Relaxed structures: Fm-3m VN(100) on Pm-3m NbO(100)

9 cells of VN(100) on 4 of NbO(100), with [01-1] along [010]; the film is strained by −3.2% and −3.2% in the plane and +2.1% along its normal. The learned potential PET-MAD placed the film on the substrate, for up to three pairs of terminations. DFT then relaxed up to 6 Å on each side of the interface, with the rest of the substrate held and the rest of the film rigid, and the same atoms of each slab alone.

The interface (54 N, 36 Nb, 36 O and 54 V atoms), relaxed in r2SCAN+rVV10:
180
Lattice="8.4168 0 0 0 8.4168 0 0 0 38.4" pbc="T T F"
O 2.096 0.006 7.427
O 6.305 0.006 7.427
O 4.202 2.11 7.428
O 8.41 2.11 7.428
O 2.096 4.214 7.427
O 6.305 4.214 7.427
O 4.202 6.318 7.428
O 8.41 6.318 7.428
Nb 2.103 2.116 7.557
Nb 6.312 2.116 7.557
Nb 2.103 6.325 7.557
Nb 6.312 6.325 7.557
Nb 4.204 2.11 9.449
Nb 8.412 2.11 9.449
Nb 2.101 4.202 9.45
Nb 6.31 4.202 9.45
Nb 4.204 6.319 9.449
Nb 8.412 6.319 9.449
Nb 2.101 8.41 9.45
Nb 6.31 8.41 9.45
O 4.204 0.006 9.619
O 8.413 0.006 9.619
O 4.204 4.214 9.619
O 8.413 4.214 9.619
O 2.093 0.007 11.643
O 6.302 0.007 11.643
O 4.203 2.107 11.644
O 8.412 2.107 11.644
O 2.093 4.215 11.643
O 6.302 4.215 11.643
O 4.203 6.315 11.644
O 8.412 6.315 11.644
Nb 2.101 2.11 11.715
Nb 6.309 2.11 11.715
Nb 2.101 6.318 11.715
Nb 6.309 6.318 11.715
Nb 2.096 0.009 13.741
Nb 6.312 0.006 13.73
Nb 6.304 4.194 13.743
Nb 0.002 6.319 13.729
Nb 4.191 6.32 13.733
O 4.203 0.006 13.764
O 8.412 0.01 13.766
Nb 4.204 2.109 13.776
Nb 8.406 2.114 13.772
Nb 2.1 4.192 13.758
O 4.202 4.212 13.765
O 8.411 4.213 13.76
O 2.129 0.023 15.793
O 6.305 0.013 15.778
Nb 6.292 2.128 15.845
O 0.002 6.273 15.791
Nb 2.112 6.299 15.818
O 4.206 6.274 15.833
Nb 6.303 6.297 15.794
Nb 2.091 2.144 15.873
O 4.2 2.107 15.883
O 8.405 2.154 15.858
O 2.098 4.221 15.876
O 6.299 4.217 15.855
O 8.405 0.108 17.612
O 8.384 4.303 17.704
O 4.218 8.366 17.659
O 4.197 4.184 17.799
Nb 6.295 8.186 17.844
Nb 0.035 6.448 17.895
Nb 2.101 8.387 17.863
Nb 6.309 4.323 18.008
Nb 4.214 6.259 17.959
Nb 4.27 2.067 18.123
Nb 8.255 2.135 18.053
Nb 2.056 4.191 18.09
N 1.549 7.349 19.573
N 7.217 7.322 19.588
N 7.357 1.732 20.031
N 1.635 4.563 20.146
N 7.215 4.564 20.132
N 4.411 7.33 20.124
N 1.585 1.705 20.178
N 4.426 1.72 20.196
N 4.426 4.578 20.449
V 0.229 0.217 20.484
V 2.969 0.332 20.498
V 5.913 0.369 20.467
V 5.907 3.055 20.499
V 0.317 3.183 20.528
V 0.22 6.059 20.521
V 2.878 6.052 20.466
V 5.918 6.068 20.451
V 3.002 3.085 20.573
V 1.633 1.781 22.338
V 4.432 1.754 22.324
V 7.223 1.756 22.285
V 7.221 4.546 22.295
V 1.635 4.556 22.335
V 4.446 7.357 22.265
N 0.225 0.359 22.434
V 4.44 4.581 22.362
V 1.628 7.365 22.445
V 7.234 7.37 22.424
N 3.033 0.349 22.483
N 5.828 0.349 22.481
N 0.207 3.157 22.509
N 3.046 3.167 22.546
N 5.827 3.157 22.506
N 0.216 5.949 22.506
N 3.032 5.969 22.473
N 5.844 5.962 22.464
N 1.628 1.748 24.501
N 7.229 1.745 24.477
N 4.434 1.756 24.513
N 1.625 4.563 24.503
N 7.233 4.56 24.503
N 1.619 7.365 24.521
N 4.433 7.37 24.49
N 7.246 7.368 24.509
N 4.434 4.554 24.562
V 3.032 0.346 24.671
V 5.836 0.339 24.674
V 0.223 0.369 24.672
V 0.217 3.137 24.675
V 3.015 3.159 24.673
V 5.85 3.159 24.669
V 0.214 5.95 24.665
V 3.048 5.971 24.666
V 5.826 5.972 24.666
N 0.223 0.354 26.643
N 3.029 0.354 26.643
N 5.835 0.354 26.643
V 1.626 1.757 26.643
V 4.432 1.757 26.643
V 7.237 1.757 26.643
N 0.223 3.16 26.643
N 3.029 3.16 26.643
N 5.835 3.16 26.643
V 1.626 4.562 26.643
V 4.432 4.562 26.643
V 7.237 4.562 26.643
N 0.223 5.965 26.643
N 3.029 5.965 26.643
N 5.835 5.965 26.643
V 1.626 7.368 26.643
V 4.432 7.368 26.643
V 7.237 7.368 26.643
N 1.627 1.752 28.701
N 4.432 1.752 28.701
N 7.238 1.752 28.701
N 1.627 4.557 28.701
N 4.432 4.557 28.701
N 7.238 4.557 28.701
N 1.627 7.363 28.701
N 4.432 7.363 28.701
N 7.238 7.363 28.701
V 0.222 0.349 28.877
V 3.028 0.349 28.877
V 5.834 0.349 28.877
V 0.222 3.154 28.877
V 3.028 3.154 28.877
V 5.834 3.154 28.877
V 0.222 5.96 28.877
V 3.028 5.96 28.877
V 5.834 5.96 28.877
V 1.628 1.76 30.677
V 4.434 1.76 30.677
V 7.24 1.76 30.677
V 1.628 4.565 30.677
V 4.434 4.565 30.677
V 7.24 4.565 30.677
V 1.628 7.371 30.677
V 4.434 7.371 30.677
V 7.24 7.371 30.677
N 0.228 0.358 30.959
N 3.033 0.358 30.959
N 5.839 0.358 30.959
N 0.228 3.163 30.959
N 3.033 3.163 30.959
N 5.839 3.163 30.959
N 0.228 5.969 30.959
N 3.033 5.969 30.959
N 5.839 5.969 30.959

The strained slab of Fm-3m VN(100) alone (54 N and 54 V atoms), relaxed in r2SCAN+rVV10:
108
Lattice="8.4168 0 0 0 8.4168 0 0 0 24" pbc="T T F"
N 1.802 1.594 6.577
N 4.608 1.593 6.578
N 7.413 1.593 6.576
N 1.802 4.399 6.58
N 4.607 4.399 6.579
N 7.414 4.399 6.577
N 1.802 7.204 6.578
N 4.608 7.205 6.578
N 7.413 7.205 6.577
V 0.397 0.191 6.881
V 3.203 0.189 6.882
V 6.009 0.192 6.88
V 0.397 2.994 6.881
V 3.204 2.996 6.881
V 6.008 2.996 6.881
V 0.397 5.803 6.881
V 3.202 5.803 6.882
V 6.009 5.8 6.881
V 1.803 1.593 8.687
V 4.609 1.592 8.689
V 7.415 1.592 8.689
V 1.804 4.398 8.691
V 4.609 4.398 8.691
V 7.415 4.399 8.687
V 1.804 7.203 8.69
V 4.61 7.204 8.687
V 7.415 7.204 8.689
N 0.4 0.19 8.842
N 3.205 0.189 8.843
N 6.011 0.19 8.841
N 0.4 2.995 8.843
N 3.205 2.996 8.843
N 6.011 2.995 8.842
N 0.4 5.801 8.842
N 3.206 5.801 8.843
N 6.011 5.8 8.843
N 1.798 1.592 10.876
N 4.606 1.594 10.878
N 7.41 1.591 10.877
N 1.801 4.399 10.879
N 4.604 4.396 10.879
N 7.41 4.398 10.876
N 1.798 7.202 10.879
N 4.604 7.204 10.876
N 7.412 7.205 10.878
V 0.397 0.192 11.085
V 3.197 0.192 11.085
V 6.001 0.185 11.085
V 0.391 2.997 11.086
V 3.195 2.99 11.085
V 6.01 2.998 11.084
V 0.39 5.796 11.084
V 3.204 5.803 11.084
V 6.003 5.803 11.086
N 0.398 0.191 13.039
N 3.203 0.191 13.039
N 6.009 0.191 13.039
V 1.8 1.594 13.039
V 4.606 1.594 13.039
V 7.412 1.594 13.039
N 0.398 2.997 13.039
N 3.203 2.997 13.039
N 6.009 2.997 13.039
V 1.8 4.4 13.039
V 4.606 4.4 13.039
V 7.412 4.4 13.039
N 0.398 5.803 13.039
N 3.203 5.803 13.039
N 6.009 5.803 13.039
V 1.8 7.205 13.039
V 4.606 7.205 13.039
V 7.412 7.205 13.039
N 1.801 1.589 15.096
N 4.607 1.589 15.096
N 7.412 1.589 15.096
N 1.801 4.395 15.096
N 4.607 4.395 15.096
N 7.412 4.395 15.096
N 1.801 7.2 15.096
N 4.607 7.2 15.096
N 7.412 7.2 15.096
V 0.397 0.186 15.272
V 3.202 0.186 15.272
V 6.008 0.186 15.272
V 0.397 2.992 15.272
V 3.202 2.992 15.272
V 6.008 2.992 15.272
V 0.397 5.798 15.272
V 3.202 5.798 15.272
V 6.008 5.798 15.272
V 1.803 1.597 17.073
V 4.608 1.597 17.073
V 7.414 1.597 17.073
V 1.803 4.402 17.073
V 4.608 4.402 17.073
V 7.414 4.402 17.073
V 1.803 7.208 17.073
V 4.608 7.208 17.073
V 7.414 7.208 17.073
N 0.402 0.195 17.355
N 3.207 0.195 17.355
N 6.013 0.195 17.355
N 0.402 3.001 17.355
N 3.207 3.001 17.355
N 6.013 3.001 17.355
N 0.402 5.806 17.355
N 3.207 5.806 17.355
N 6.013 5.806 17.355
